Relaxed structures: P63/mmc Na3Sb(10-10) on I-42m Cu2ZnGeS4(103)

2 cells of Na3Sb(10-10) on 2 of Cu2ZnGeS4(103), with [1-210] along [010]; the film is strained by +0.8% and −0.7% in the plane and +0.2% along its normal. The learned potential PET-MAD placed the film on the substrate, for up to three pairs of terminations. DFT then relaxed up to 6 Å on each side of the interface, with the rest of the substrate held and the rest of the film rigid, and the same atoms of each slab alone.

The interface (32 Cu, 16 Ge, 60 Na, 64 S, 20 Sb and 16 Zn atoms), relaxed in r2SCAN+rVV10:
208
Lattice="5.2623 0 0 0 19.0045 0 0 0 60.48" pbc="T T F"
S 3.653 4.851 7.138
S 1.022 14.353 7.138
S 3.769 1.146 7.538
S 1.138 10.648 7.538
Cu 5.155 6.227 7.686
Cu 2.524 15.729 7.686
Zn 4.83 3.009 8.02
Zn 2.199 12.511 8.02
S 1.455 7.2 8.707
Cu 2.341 9.333 8.725
S 4.087 16.703 8.707
Cu 4.972 18.835 8.725
Ge 2.563 5.247 9.057
Ge 5.194 14.749 9.057
S 1.371 3.37 9.445
S 4.002 12.872 9.445
Cu 2.879 1.551 9.572
Cu 0.248 11.054 9.572
S 3.969 9.354 10.19
S 1.337 18.856 10.19
Zn 5.224 7.426 10.538
Zn 2.593 16.928 10.538
S 3.902 5.521 10.869
S 1.271 15.023 10.869
Cu 0.005 3.727 11.23
Cu 2.636 13.229 11.23
S 3.969 1.894 11.569
S 1.337 11.396 11.569
Ge 0.002 0.103 11.985
Ge 2.633 9.605 11.985
S 1.355 7.786 12.389
S 3.986 17.288 12.389
Cu 2.631 5.937 12.714
Cu 0 15.439 12.714
S 1.276 4.153 13.083
S 3.907 13.655 13.083
Zn 2.631 2.278 13.446
Zn 0 11.781 13.446
S 1.276 0.404 13.809
S 3.907 9.906 13.809
Cu 0 8.122 14.178
Cu 2.631 17.625 14.178
S 3.986 6.273 14.504
S 1.355 15.775 14.504
Ge 0 4.464 14.911
Ge 2.631 13.966 14.911
S 3.986 2.655 15.318
S 1.355 12.157 15.318
Cu 0 0.806 15.643
Cu 2.631 10.308 15.643
S 1.276 8.524 16.012
S 3.907 18.027 16.012
Zn 2.631 6.65 16.376
Zn 0 16.152 16.376
S 1.276 4.775 16.739
S 3.907 14.277 16.739
Cu 2.631 2.991 17.108
Cu 0 12.494 17.108
S 1.355 1.142 17.433
S 3.986 10.645 17.433
Ge 0 8.835 17.84
Ge 2.631 18.338 17.84
S 3.986 7.026 18.248
S 1.355 16.529 18.248
Cu 0 5.177 18.573
Cu 2.631 14.68 18.573
S 3.907 3.394 18.942
S 1.276 12.896 18.942
Zn 0 1.519 19.305
Zn 2.631 11.021 19.305
S 1.276 9.146 19.669
S 3.907 18.649 19.669
Cu 2.631 7.363 20.038
Cu 0 16.865 20.038
S 1.355 5.514 20.363
S 3.986 15.016 20.363
Ge 2.631 3.705 20.77
Ge 0 13.207 20.77
S 1.355 1.895 21.178
S 3.986 11.398 21.178
Cu 2.631 0.046 21.503
Cu 0 9.549 21.503
S 3.907 7.765 21.872
S 1.276 17.267 21.872
Zn 0 5.89 22.235
Zn 2.631 15.393 22.235
S 3.907 4.016 22.598
S 1.276 13.518 22.598
Cu 0 2.232 22.968
Cu 2.631 11.734 22.968
S 3.986 0.383 23.293
S 1.355 9.885 23.293
Ge 2.631 8.076 23.7
Ge 0 17.578 23.7
S 1.355 6.267 24.107
S 3.986 15.769 24.107
Cu 2.619 4.426 24.398
Cu 5.25 13.913 24.421
S 1.312 2.625 24.759
S 3.892 12.138 24.822
Zn 2.617 0.722 25.148
Zn 5.236 10.236 25.143
S 3.885 8.382 25.547
S 1.283 17.854 25.532
Cu 0.021 6.641 25.918
Cu 2.672 16.098 25.955
S 4.013 4.765 26.138
S 1.332 14.257 26.216
Ge 0 2.957 26.547
Ge 2.582 12.45 26.641
S 4.122 1.062 26.921
S 1.395 10.563 26.996
Cu 2.732 8.767 27.518
Cu 0.109 18.22 27.473
S 1.259 7.023 27.762
S 3.922 16.48 27.823
Zn 2.615 5.149 27.958
Zn 5.196 14.53 28.077
Cu 2.429 1.402 28.223
Cu 4.839 10.774 28.2
S 1.271 3.262 28.355
S 3.778 12.705 28.525
S 1.533 18.676 29.179
S 4.062 9.052 29.334
Ge 2.574 16.698 29.698
Ge 0.073 7.125 29.751
S 3.768 5.471 29.883
S 1.159 14.958 29.959
Na 5.25 17.473 30.741
Na 0.52 3.933 30.853
Na 0.653 10.536 30.874
Na 2.96 13.311 31.548
Na 3.191 8.164 31.658
Na 2.753 1.145 31.882
Sb 2.952 16.987 32.318
Sb 0.656 6.897 32.359
Na 3.285 4.746 32.62
Na 0.365 15.156 32.902
Sb 0.282 12.212 33.404
Sb 0.261 2.541 33.518
Na 0.251 18.497 33.818
Na 0.34 9.299 34.037
Na 2.917 12.183 34.902
Na 2.917 7.123 35.013
Na 2.896 2.44 35.057
Na 2.921 16.448 35.224
Na 0.284 1.216 36.631
Na 0.286 4.377 36.631
Sb 0.285 7.548 36.637
Na 0.284 10.719 36.631
Na 0.286 13.879 36.631
Sb 0.285 17.05 36.637
Sb 2.917 2.796 38.159
Na 2.916 5.967 38.165
Na 2.917 9.129 38.165
Sb 2.917 12.299 38.159
Na 2.916 15.469 38.165
Na 2.917 18.631 38.165
Na 0.285 2.796 39.697
Na 0.285 7.548 39.7
Na 0.285 12.299 39.697
Na 0.285 17.05 39.7
Na 2.916 1.216 41.23
Na 2.917 4.377 41.231
Sb 2.917 7.548 41.237
Na 2.916 10.719 41.23
Na 2.917 13.879 41.231
Sb 2.917 17.05 41.237
Sb 0.285 2.796 42.759
Na 0.285 5.967 42.765
Na 0.286 9.129 42.765
Sb 0.285 12.299 42.759
Na 0.285 15.469 42.765
Na 0.286 18.631 42.765
Na 2.917 2.796 44.296
Na 2.917 7.548 44.299
Na 2.917 12.299 44.296
Na 2.917 17.05 44.299
Na 0.284 1.216 45.83
Na 0.286 4.377 45.831
Sb 0.285 7.548 45.837
Na 0.284 10.719 45.83
Na 0.286 13.879 45.831
Sb 0.285 17.05 45.837
Sb 2.917 2.796 47.359
Na 2.916 5.967 47.365
Na 2.917 9.129 47.365
Sb 2.917 12.299 47.359
Na 2.916 15.469 47.365
Na 2.917 18.631 47.365
Na 0.286 2.787 48.858
Na 0.287 7.542 48.921
Na 0.286 12.289 48.858
Na 0.287 17.044 48.921
Na 2.913 1.213 50.377
Na 2.909 4.374 50.378
Na 2.913 10.715 50.377
Na 2.909 13.876 50.378
Sb 2.916 7.548 50.597
Sb 2.916 17.05 50.597
Na 0.281 5.901 51.844
Na 0.29 9.194 51.847
Na 0.281 15.403 51.844
Na 0.29 18.696 51.847
Sb 0.287 2.797 51.897
Sb 0.287 12.299 51.897
Na 2.919 2.805 53.397
Na 2.919 12.307 53.397

The strained slab of P63/mmc Na3Sb(10-10) alone (60 Na and 20 Sb atoms), relaxed in r2SCAN+rVV10:
80
Lattice="5.2623 0 0 0 19.0045 0 0 0 35.84" pbc="T T F"
Na 0.29 7.541 6.524
Na 0.294 17.051 6.526
Sb 2.921 7.537 8.023
Sb 2.925 17.038 8.023
Na 2.927 1.131 8.08
Na 2.919 4.439 8.07
Na 2.919 10.636 8.076
Na 2.924 13.942 8.069
Sb 0.289 2.784 9.323
Sb 0.294 12.287 9.324
Na 0.285 5.952 9.547
Na 0.293 9.109 9.532
Na 0.284 15.452 9.539
Na 0.297 18.613 9.538
Na 2.922 2.791 10.987
Na 2.924 12.289 10.987
Na 2.921 7.549 11.059
Na 2.922 17.041 11.06
Na 0.289 1.203 12.549
Na 0.291 4.364 12.55
Na 0.289 10.706 12.549
Na 0.291 13.866 12.55
Sb 0.29 7.535 12.556
Sb 0.29 17.037 12.556
Sb 2.921 2.783 14.077
Na 2.921 5.954 14.084
Na 2.922 9.116 14.084
Sb 2.921 12.286 14.077
Na 2.921 15.456 14.084
Na 2.922 18.618 14.084
Na 0.29 2.783 15.615
Na 0.29 7.535 15.618
Na 0.29 12.286 15.615
Na 0.29 17.037 15.618
Na 2.92 1.203 17.149
Na 2.922 4.364 17.149
Na 2.92 10.706 17.149
Na 2.922 13.866 17.149
Sb 2.921 7.535 17.155
Sb 2.921 17.037 17.155
Sb 0.29 2.783 18.677
Na 0.289 5.954 18.683
Na 0.291 9.116 18.684
Sb 0.29 12.286 18.677
Na 0.289 15.456 18.683
Na 0.291 18.618 18.684
Na 2.921 2.783 20.215
Na 2.921 7.535 20.218
Na 2.921 12.286 20.215
Na 2.921 17.037 20.218
Na 0.289 1.203 21.748
Na 0.291 4.364 21.749
Na 0.289 10.706 21.748
Na 0.291 13.866 21.749
Sb 0.29 7.535 21.755
Sb 0.29 17.037 21.755
Sb 2.921 2.783 23.277
Na 2.921 5.954 23.283
Na 2.922 9.116 23.283
Sb 2.921 12.286 23.277
Na 2.921 15.456 23.283
Na 2.922 18.618 23.283
Na 0.291 2.774 24.777
Na 0.291 7.529 24.839
Na 0.291 12.276 24.777
Na 0.291 17.031 24.839
Na 2.918 1.2 26.295
Na 2.914 4.361 26.297
Na 2.918 10.702 26.295
Na 2.914 13.863 26.297
Sb 2.921 7.535 26.515
Sb 2.921 17.037 26.515
Sb 0.292 2.784 27.815
Na 0.285 5.888 27.762
Na 0.295 9.181 27.766
Sb 0.292 12.286 27.815
Na 0.285 15.39 27.762
Na 0.295 18.683 27.766
Na 2.924 2.792 29.316
Na 2.924 12.294 29.316

The interface (32 Cu, 16 Ge, 60 Na, 64 S, 20 Sb and 16 Zn atoms), relaxed in r2SCAN+rVV10:
208
Lattice="5.2623 0 0 0 19.0045 0 0 0 60.48" pbc="T T F"
S 1.319 7.01 7.024
S 3.95 16.512 7.024
S 1.392 3.361 7.533
S 4.023 12.863 7.533
Ge 2.186 5.314 7.95
Ge 4.817 14.816 7.95
S 3.788 9.33 8.434
S 1.157 18.833 8.434
Cu 2.311 1.719 8.664
Cu 4.942 11.221 8.664
Zn 5.191 7.542 8.804
Zn 2.56 17.045 8.804
S 3.967 5.508 9.234
S 1.335 15.011 9.234
Cu 0.205 3.74 9.451
Cu 2.836 13.242 9.451
S 4.059 1.957 9.962
S 1.427 11.459 9.962
Ge 0.003 0.08 10.302
Ge 2.634 9.582 10.302
S 1.329 7.798 10.721
S 3.96 17.3 10.721
Cu 2.632 5.965 11.041
Cu 0.001 15.467 11.041
S 1.29 4.161 11.431
S 3.922 13.664 11.431
Zn 2.634 2.27 11.789
Zn 0.003 11.772 11.789
S 1.273 0.401 12.151
S 3.904 9.903 12.151
Cu 0 8.122 12.525
Cu 2.631 17.625 12.525
S 3.986 6.273 12.85
S 1.355 15.775 12.85
Ge 0 4.464 13.257
Ge 2.631 13.966 13.257
S 3.986 2.655 13.664
S 1.355 12.157 13.664
Cu 0 0.806 13.989
Cu 2.631 10.308 13.989
S 1.276 8.524 14.359
S 3.907 18.027 14.359
Zn 2.631 6.65 14.722
Zn 0 16.152 14.722
S 1.276 4.775 15.085
S 3.907 14.277 15.085
Cu 2.631 2.991 15.454
Cu 0 12.494 15.454
S 1.355 1.142 15.779
S 3.986 10.645 15.779
Ge 0 8.835 16.187
Ge 2.631 18.338 16.187
S 3.986 7.026 16.594
S 1.355 16.529 16.594
Cu 0 5.177 16.919
Cu 2.631 14.68 16.919
S 3.907 3.394 17.288
S 1.276 12.896 17.288
Zn 0 1.519 17.652
Zn 2.631 11.021 17.652
S 1.276 9.146 18.015
S 3.907 18.649 18.015
Cu 2.631 7.363 18.384
Cu 0 16.865 18.384
S 1.355 5.514 18.709
S 3.986 15.016 18.709
Ge 2.631 3.705 19.116
Ge 0 13.207 19.116
S 1.355 1.895 19.524
S 3.986 11.398 19.524
Cu 2.631 0.046 19.849
Cu 0 9.549 19.849
S 3.907 7.765 20.218
S 1.276 17.267 20.218
Zn 0 5.89 20.581
Zn 2.631 15.393 20.581
S 3.907 4.016 20.945
S 1.276 13.518 20.945
Cu 0 2.232 21.314
Cu 2.631 11.734 21.314
S 3.986 0.383 21.639
S 1.355 9.885 21.639
Ge 2.631 8.076 22.046
Ge 0 17.578 22.046
S 1.355 6.267 22.453
S 3.986 15.769 22.453
Cu 2.631 4.418 22.778
Cu 0 13.92 22.778
S 1.276 2.634 23.148
S 3.907 12.136 23.148
Zn 2.631 0.759 23.511
Zn 0 10.262 23.511
S 3.907 8.387 23.874
S 1.276 17.889 23.874
Cu 0 6.603 24.243
Cu 2.631 16.106 24.243
S 3.986 4.754 24.568
S 1.355 14.257 24.568
Ge 5.255 2.922 24.965
Ge 2.639 12.448 24.973
S 3.974 1.131 25.405
S 1.331 10.668 25.392
Cu 2.602 8.811 25.7
Cu 0.062 18.323 25.783
S 1.256 7.004 26.064
S 3.905 16.549 26.068
Zn 2.564 5.102 26.404
Zn 5.234 14.678 26.405
S 1.29 3.197 26.79
S 3.945 12.749 26.801
Cu 2.829 1.53 27.368
S 4.034 9.198 27.427
Cu 0.187 11.044 27.358
S 1.441 18.662 27.577
Ge 5.146 7.274 27.85
Ge 2.647 16.758 27.947
Cu 4.773 3.463 28.074
Cu 2.211 13.051 28.152
S 1.253 15.033 28.311
S 3.827 5.486 28.359
Zn 2.205 9.487 28.759
Zn 4.921 18.95 29.032
S 3.904 1.898 29.35
S 1.3 11.438 29.32
S 1.116 7.682 29.639
S 3.859 17.077 29.84
Cu 2.37 5.858 30.089
Cu 0.239 15.58 30.333
Na 4.163 12.88 30.495
Na 4.73 4.237 30.801
Na 2.229 1.734 31.698
Na 1.537 11.2 32.133
Sb 1.508 14.35 32.147
Na 1.798 17.55 32.095
Sb 2.021 4.803 32.324
Na 1.732 8.01 32.358
Na 4.298 15.964 33.216
Sb 4.452 0.087 33.466
Sb 4.287 9.676 33.542
Na 4.421 6.462 33.594
Na 4.511 3.173 33.831
Na 4.314 12.843 33.87
Na 1.783 0.173 35.069
Na 1.685 9.739 35.186
Na 1.681 14.69 35.192
Na 1.753 4.952 35.28
Na 4.354 1.66 36.731
Sb 4.353 4.831 36.737
Na 4.352 8.002 36.73
Na 4.354 11.162 36.731
Sb 4.353 14.333 36.737
Na 4.352 17.504 36.73
Sb 1.722 0.079 38.258
Na 1.721 3.25 38.265
Na 1.723 6.412 38.265
Sb 1.722 9.582 38.258
Na 1.721 12.752 38.265
Na 1.723 15.914 38.265
Na 4.353 0.08 39.796
Na 4.353 4.83 39.799
Na 4.353 9.582 39.796
Na 4.353 14.333 39.799
Na 1.723 1.66 41.33
Sb 1.722 4.831 41.336
Na 1.721 8.002 41.33
Na 1.723 11.162 41.33
Sb 1.722 14.333 41.336
Na 1.721 17.504 41.33
Sb 4.353 0.079 42.858
Na 4.352 3.25 42.864
Na 4.354 6.412 42.865
Sb 4.353 9.582 42.858
Na 4.352 12.752 42.864
Na 4.354 15.914 42.865
Na 1.722 0.08 44.396
Na 1.722 4.83 44.399
Na 1.722 9.582 44.396
Na 1.722 14.333 44.399
Na 4.354 1.66 45.93
Sb 4.353 4.831 45.936
Na 4.352 8.002 45.929
Na 4.354 11.162 45.93
Sb 4.353 14.333 45.936
Na 4.352 17.504 45.929
Sb 1.722 0.079 47.458
Na 1.721 3.25 47.464
Na 1.723 6.412 47.464
Sb 1.722 9.582 47.458
Na 1.721 12.752 47.464
Na 1.723 15.914 47.464
Na 4.354 0.07 48.958
Na 4.354 4.825 49.02
Na 4.354 9.572 48.958
Na 4.354 14.327 49.02
Na 1.715 1.657 50.478
Na 1.719 7.998 50.476
Na 1.715 11.159 50.478
Na 1.719 17.5 50.476
Sb 1.721 4.831 50.696
Sb 1.721 14.333 50.696
Na 4.348 3.184 51.943
Na 4.358 6.477 51.947
Na 4.348 12.686 51.943
Na 4.358 15.979 51.947
Sb 4.355 0.08 51.996
Sb 4.355 9.582 51.996
Na 1.724 0.088 53.496
Na 1.724 9.59 53.496
